Relaxed structures from a DFT study of RuCp2 adsorbed on a free monolayer of MoS2, with one top S in 16 missing

They can include metastable forms and reference structures, such as a clean host or a free molecule. Learned potentials proposed many of the starting structures, and made any amorphous part.

A slab (C10H10Mo16RuS31), relaxed in r2SCAN+rVV10 with the first atom held:
68
Lattice="12.6927 0 0 -6.3464 10.9922 0 0 0 24" pbc="T T F"
S 1.587 0.916 5.052
S 6.329 9.174 5.001
S 4.749 0.934 5.105
S 7.914 0.932 5.108
S 11.074 0.913 5.056
S -0.015 3.677 5.082
S 3.168 3.675 5.095
S 6.332 3.675 5.107
S 9.494 3.673 5.097
S -1.604 6.428 5.082
S 1.574 6.429 5.083
S 4.766 6.422 5.057
S 7.895 6.421 5.055
S -3.195 9.195 5.051
S -0.014 9.185 5.095
S 3.163 9.197 5.057
Mo -0.016 1.814 6.611
Mo 3.152 1.836 6.647
Mo -1.607 4.591 6.638
Mo 1.576 4.592 6.639
Mo 4.751 4.605 6.65
Mo -0.015 7.349 6.639
Mo -3.217 7.359 6.612
Mo 3.185 7.36 6.614
Mo 6.332 7.399 6.57
Mo -4.823 10.063 6.565
Mo -1.615 10.091 6.646
Mo 4.791 10.062 6.572
Mo 6.331 1.847 6.667
Mo 9.51 1.835 6.651
Mo 7.911 4.606 6.651
Mo 1.583 10.091 6.651
S 1.527 0.856 8.162
S 4.732 0.923 8.212
S 7.928 0.924 8.215
S 11.136 0.857 8.167
S -0.015 3.655 8.178
S 3.154 3.68 8.202
S 6.331 3.692 8.215
S 9.508 3.681 8.204
S -1.621 6.437 8.176
S 1.591 6.439 8.179
S 4.785 6.503 8.166
S 7.876 6.505 8.17
S -3.278 9.175 8.16
S -0.018 9.171 8.204
S 3.244 9.172 8.17
H 6.306 8.993 9.537
H -3.091 7.45 10.461
C 6.147 9.176 10.589
H 0.337 0.349 10.81
H -2.526 10.031 11.024
C 6.349 10.42 11.262
H 5.451 7.188 11.351
C -3.193 7.929 11.423
C 5.696 8.22 11.55
C -2.895 9.294 11.721
Ru -5.009 8.921 12.119
C -3.641 7.299 12.623
C 6.022 10.233 12.639
H 8.755 6.267 12.724
C 5.619 8.874 12.817
C -3.159 9.507 13.109
H 6.068 10.987 13.409
H -3.03 10.436 13.643
C -3.62 8.274 13.666
H 5.308 8.422 13.746
H -3.902 8.109 14.694

A slab (C10H10Mo16RuS31), relaxed in r2SCAN+rVV10 with the first atom held:
68
Lattice="12.6927 0 0 -6.3464 10.9922 0 0 0 24" pbc="T T F"
S 1.587 0.916 5.052
S 6.329 9.173 5.003
S 4.75 0.932 5.109
S 7.914 0.933 5.112
S 11.073 0.914 5.059
S -0.016 3.678 5.086
S 3.168 3.675 5.1
S 6.33 3.674 5.112
S 9.494 3.672 5.102
S -1.604 6.427 5.087
S 1.573 6.427 5.088
S 4.766 6.42 5.061
S 7.895 6.42 5.06
S -3.193 9.195 5.056
S -0.015 9.185 5.101
S 3.163 9.196 5.06
Mo -0.016 1.814 6.612
Mo 3.152 1.836 6.649
Mo -1.608 4.592 6.644
Mo 1.576 4.591 6.644
Mo -0.016 7.348 6.645
Mo -3.217 7.359 6.615
Mo 3.186 7.358 6.618
Mo 6.33 7.398 6.574
Mo -4.822 10.064 6.566
Mo 4.793 10.063 6.573
Mo 6.332 1.847 6.671
Mo 9.51 1.835 6.655
Mo 4.751 4.605 6.656
Mo 7.91 4.604 6.655
Mo -1.615 10.09 6.652
Mo 1.583 10.091 6.654
S 1.524 0.854 8.16
S 4.732 0.923 8.216
S 7.929 0.923 8.22
S 11.14 0.856 8.173
S -0.016 3.654 8.181
S 3.153 3.677 8.209
S 6.331 3.691 8.22
S 9.508 3.68 8.208
S -1.624 6.439 8.183
S 1.591 6.437 8.184
S 4.786 6.505 8.174
S 7.876 6.503 8.17
S -3.279 9.174 8.169
S -0.017 9.17 8.207
S 3.245 9.171 8.17
H 6.43 9.393 9.479
C 6.359 9.194 10.537
H 3.009 0.847 10.713
H 0.623 2.12 10.715
H -4.442 8.074 10.966
H 4.399 10.122 11.094
C 7.323 8.493 11.324
C 5.282 9.579 11.392
C 2.346 0.958 11.557
C 1.086 1.631 11.559
Ru -5.573 10.527 12.094
C 6.84 8.443 12.667
C 5.579 9.113 12.709
C 2.585 0.465 12.875
C 0.548 1.556 12.879
H -0.393 1.972 13.204
H -2.893 10.904 13.197
H 7.339 7.979 13.503
H 4.959 9.245 13.582
C 1.474 0.835 13.693
H 1.355 0.609 14.742

A slab (C10H10Mo16RuS31), relaxed in r2SCAN+rVV10 with the first atom held:
68
Lattice="12.6927 0 0 -6.3464 10.9922 0 0 0 24" pbc="T T F"
S 1.587 0.916 5.052
S 7.896 6.42 5.046
S 6.33 9.178 4.998
S 4.749 0.933 5.105
S 7.914 0.934 5.107
S 11.073 0.915 5.056
S -0.016 3.677 5.082
S 3.166 3.674 5.095
S 6.33 3.673 5.104
S 9.496 3.672 5.095
S -1.602 6.428 5.08
S 1.573 6.429 5.082
S 4.764 6.421 5.052
S -3.194 9.199 5.052
S -0.015 9.187 5.096
S 3.163 9.198 5.056
Mo -0.016 1.815 6.611
Mo 3.152 1.837 6.647
Mo -1.608 4.592 6.639
Mo 1.575 4.593 6.639
Mo 4.751 4.606 6.647
Mo 7.911 4.606 6.644
Mo -0.015 7.349 6.638
Mo -3.217 7.36 6.606
Mo 3.186 7.36 6.611
Mo 6.332 7.398 6.562
Mo -4.823 10.064 6.567
Mo -1.615 10.092 6.649
Mo 4.792 10.064 6.57
Mo 6.331 1.847 6.665
Mo 9.51 1.837 6.651
Mo 1.583 10.092 6.65
S 1.525 0.858 8.163
S 4.732 0.924 8.214
S 7.928 0.925 8.215
S 11.138 0.856 8.168
S -0.016 3.656 8.178
S 3.154 3.682 8.201
S 6.331 3.693 8.211
S 9.505 3.684 8.204
S -1.623 6.44 8.175
S 1.592 6.44 8.178
S 4.788 6.505 8.165
S 7.876 6.508 8.156
S -3.278 9.169 8.166
S -0.017 9.171 8.203
S 3.245 9.172 8.166
H 6.247 8.834 9.511
C 6.225 9.054 10.567
H 7.165 5.223 10.672
H -3.235 6.653 10.762
H -4.594 10.243 10.868
H 4.328 8.078 11.249
C -5.487 9.804 11.285
C 7.57 5.723 11.538
C 5.207 8.656 11.488
C 8.783 6.477 11.587
Ru 7.112 7.785 12.11
C 6.793 9.872 12.65
C 6.99 5.733 12.842
C 5.56 9.162 12.776
C -3.74 6.951 12.923
H 6.069 5.251 13.129
H -2.917 7.549 13.283
H -5.372 10.372 13.447
C 7.845 6.491 13.699
H 4.993 9.033 13.685
H 7.683 6.683 14.749
